Relaxed structures: Pmmn Cu3Ge(100) on P-6m2 ZrTe(10-11)

3 cells of Cu3Ge(100) on 4 of ZrTe(10-11), with [010] along [2-1-1-3]; the film is strained by +4.8% and +3.6% in the plane and −3.5% along its normal. The learned potential PET-MAD placed the film on the substrate, for up to three pairs of terminations. DFT then relaxed up to 6 Å on each side of the interface, with the rest of the substrate held and the rest of the film rigid, and the same atoms of each slab alone.

The interface (54 Cu, 18 Ge, 20 Te and 20 Zr atoms), relaxed in r2SCAN+rVV10:
112
Lattice="1.8927 5.0745 0 -13.2488 5.0745 0 0 0 36" pbc="T T F"
Te -9.466 3.917 6.552
Te -5.681 3.917 6.552
Te -1.895 3.917 6.552
Te -11.359 8.992 6.552
Zr -3.786 1.85 7.303
Zr 0 1.85 7.303
Zr -9.464 6.924 7.303
Zr -5.678 6.924 7.303
Te -1.892 0.879 9.226
Te -11.355 5.954 9.226
Te -7.57 5.954 9.226
Te -3.785 5.954 9.226
Zr -9.463 3.757 9.539
Zr -5.677 3.757 9.539
Zr -1.892 3.757 9.539
Zr -11.355 8.832 9.539
Te -7.571 3.023 11.7
Te -3.785 3.023 11.7
Te 0 3.023 11.7
Te -9.464 8.098 11.7
Zr -1.893 0.839 12.118
Zr -11.356 5.913 12.118
Zr -7.571 5.913 12.118
Zr -3.785 5.913 12.118
Te 0.008 0.103 14.181
Te -9.46 5.157 14.198
Te -5.691 5.151 14.201
Te -1.893 5.171 14.21
Zr -3.798 2.969 14.648
Zr 0.022 2.987 14.593
Zr -9.47 8.041 14.618
Zr -7.58 2.951 14.67
Te -1.822 2.314 16.691
Te -11.364 7.312 16.684
Te -5.692 2.192 16.764
Te -7.617 7.291 16.755
Zr -5.77 5.033 17.104
Zr -9.494 5.066 17.126
Zr 1.803 5.092 17.091
Zr -1.769 5.154 17.144
Ge -7.658 4.03 19.183
Cu -4.101 6.104 19.242
Cu -0.609 2.128 19.283
Cu 0.094 4.65 19.322
Ge -11.851 5.197 19.328
Cu -11.181 7.929 19.317
Ge -3.342 1.591 19.428
Cu -6.679 6.393 19.416
Cu -8.328 8.34 19.355
Cu -5.098 3.747 19.465
Cu -2.562 4.054 19.546
Cu -9.427 5.93 19.665
Cu -5.273 7.322 21.208
Cu -0.333 0.521 21.304
Ge 0.517 3.203 21.328
Cu -4.65 2.292 21.433
Cu -2.01 2.486 21.382
Cu -9.003 4.149 21.43
Cu -6.429 4.707 21.354
Cu -1.179 5.172 21.434
Cu -11.071 6.289 21.42
Cu -9.847 8.761 21.357
Ge -3.866 4.974 21.458
Ge -8.117 6.794 21.463
Cu -9.459 5.753 23.347
Ge -3.224 1.762 23.433
Cu -0.557 2.212 23.379
Ge -7.603 3.546 23.405
Cu -5.048 3.958 23.383
Cu -2.37 4.259 23.392
Cu 0.328 4.771 23.391
Ge -12.08 5.188 23.417
Cu -6.704 6.129 23.393
Cu -4.105 6.513 23.404
Cu -11.167 7.816 23.382
Cu -8.47 8.258 23.416
Cu -0.297 0.71 25.422
Cu -4.713 2.402 25.422
Cu -2.033 2.805 25.408
Ge 0.588 3.274 25.378
Cu -9.129 4.093 25.422
Cu -6.449 4.496 25.408
Ge -3.829 4.966 25.378
Cu -1.079 5.37 25.408
Cu -10.866 6.188 25.408
Ge -8.245 6.657 25.378
Cu -5.496 7.061 25.408
Cu -9.912 8.753 25.408
Ge -3.201 1.813 27.427
Cu -0.557 2.309 27.39
Ge -7.617 3.504 27.427
Cu -4.973 4 27.39
Cu -2.396 4.404 27.364
Cu 0.344 4.748 27.395
Ge -12.033 5.196 27.427
Cu -9.39 5.692 27.39
Cu -6.813 6.096 27.364
Cu -4.072 6.44 27.395
Cu -11.229 7.788 27.364
Cu -8.489 8.131 27.395
Cu -0.318 0.718 29.332
Cu -4.734 2.41 29.332
Cu -2.016 2.865 29.343
Cu -9.151 4.101 29.332
Cu -6.432 4.557 29.343
Cu -1.115 5.322 29.348
Cu -10.848 6.248 29.343
Cu -5.531 7.014 29.348
Cu -9.947 8.705 29.348
Ge 0.607 3.265 29.52
Ge -3.809 4.957 29.52
Ge -8.226 6.648 29.52

The strained slab of Pmmn Cu3Ge(100) alone (54 Cu and 18 Ge atoms), relaxed in r2SCAN+rVV10:
72
Lattice="1.8927 5.0745 0 -13.2488 5.0745 0 0 0 24" pbc="T T F"
Ge -3.291 1.835 6.87
Ge -7.706 3.529 6.87
Ge -12.123 5.224 6.87
Cu -0.624 2.204 7.032
Cu -5.045 3.894 7.032
Cu 0.364 4.843 7.029
Cu -9.464 5.591 7.033
Cu -4.051 6.532 7.029
Cu -8.461 8.227 7.028
Cu -2.289 4.346 7.054
Cu -6.706 6.042 7.055
Cu -11.119 7.745 7.054
Ge 0.569 3.265 8.943
Ge -3.847 4.955 8.941
Ge -8.264 6.65 8.941
Cu -0.257 0.677 9.041
Cu -4.672 2.369 9.041
Cu -2.064 2.763 8.996
Cu -9.087 4.065 9.041
Cu -6.481 4.459 8.996
Cu -1.076 5.405 8.992
Cu -10.901 6.158 8.996
Cu -5.49 7.1 8.992
Cu -9.898 8.795 8.992
Ge -3.222 1.81 11.023
Cu -0.6 2.272 10.992
Ge -7.638 3.503 11.023
Cu -5.018 3.964 10.991
Cu -2.335 4.37 10.975
Cu 0.328 4.786 10.991
Ge -12.054 5.195 11.023
Cu -9.435 5.657 10.991
Cu -6.752 6.064 10.975
Cu -4.088 6.476 10.991
Cu -11.165 7.759 10.975
Cu -8.502 8.169 10.992
Cu -0.297 0.697 13.017
Cu -4.713 2.389 13.017
Cu -2.033 2.792 13.003
Ge 0.588 3.261 12.973
Cu -9.13 4.08 13.017
Cu -6.45 4.483 13.003
Ge -3.829 4.953 12.973
Cu -1.08 5.357 13.004
Cu -10.866 6.175 13.003
Ge -8.245 6.644 12.973
Cu -5.496 7.049 13.004
Cu -9.912 8.74 13.004
Ge -3.201 1.8 15.022
Cu -0.557 2.296 14.986
Ge -7.617 3.491 15.022
Cu -4.973 3.988 14.986
Cu -2.397 4.392 14.959
Cu 0.344 4.735 14.99
Ge -12.033 5.183 15.022
Cu -9.39 5.679 14.986
Cu -6.813 6.083 14.959
Cu -4.073 6.427 14.99
Cu -11.229 7.775 14.959
Cu -8.489 8.118 14.99
Cu -0.318 0.706 16.927
Cu -4.735 2.397 16.927
Cu -2.016 2.852 16.938
Cu -9.151 4.089 16.927
Cu -6.432 4.544 16.938
Cu -1.115 5.309 16.943
Cu -10.848 6.235 16.938
Cu -5.531 7.001 16.943
Cu -9.947 8.692 16.943
Ge 0.607 3.252 17.115
Ge -3.809 4.944 17.115
Ge -8.226 6.635 17.115
